Relaxed surfaces of Fe3Pd8 (C2/m)

Miller indices refer to the conventional cell with roughly a = 8.7 Å, b = 3.8 Å, c = 10.0 Å, beta = 105.6°. A slab's termination, or an adsorbate's site, needn't be the most stable one. Unless it was free, the lattice is the bulk crystal's, which may come from another functional.

A (31-2) slab with CO added as an adsorbate (CFe12OPd32, net moment 48.3 μB), relaxed in RPBE with the first 22 atoms held:
46
Lattice="7.2839 0 0 0.545 10.05 0 0 0 21.1468" pbc="T T F"
Pd 1.65 0.315 5.924
Pd 6.303 1.284 5.91
Pd 3.709 2.172 5.912
Pd 5.824 4 5.924
Pd 3.07 4.887 5.884
Pd 5.265 6.698 5.916
Pd 2.643 7.655 5.889
Pd 7.337 8.567 5.896
Fe 1.106 3.05 6.129
Fe 0.577 5.871 6.099
Fe 4.777 9.473 6.112
Fe 4.749 5.247 8.137
Fe 1.668 8.872 8.123
Pd 3.202 0.686 8.178
Pd 0.603 1.576 8.207
Fe 5.3 2.472 8.155
Pd 2.711 3.41 8.234
Pd 7.315 4.33 8.175
Pd 2.174 6.134 8.2
Pd 6.836 7.089 8.171
Pd 4.233 7.978 8.191
Pd 6.361 9.809 8.221
Pd 4.785 1.029 10.433
Pd 4.248 3.751 10.408
Pd 6.35 5.582 10.428
Pd 1.131 7.405 10.445
Pd 0.115 0.07 10.513
Fe 2.208 1.92 10.487
Pd 6.924 2.828 10.465
Fe 1.66 4.682 10.478
Pd 3.751 6.475 10.462
Fe 5.82 8.328 10.484
Pd 3.26 9.239 10.466
Fe 6.382 1.323 12.546
Fe 5.862 4.1 12.516
Fe 2.775 7.704 12.596
Pd 3.89 2.255 12.749
Pd 1.167 3.111 12.7
Pd 3.268 4.971 12.729
Pd 0.657 5.808 12.72
Pd 5.335 6.833 12.701
Pd 4.937 9.548 12.717
Pd 1.731 0.42 12.849
Pd 7.485 8.607 12.877
C 1.906 8.768 14.086
O 1.912 8.812 15.276
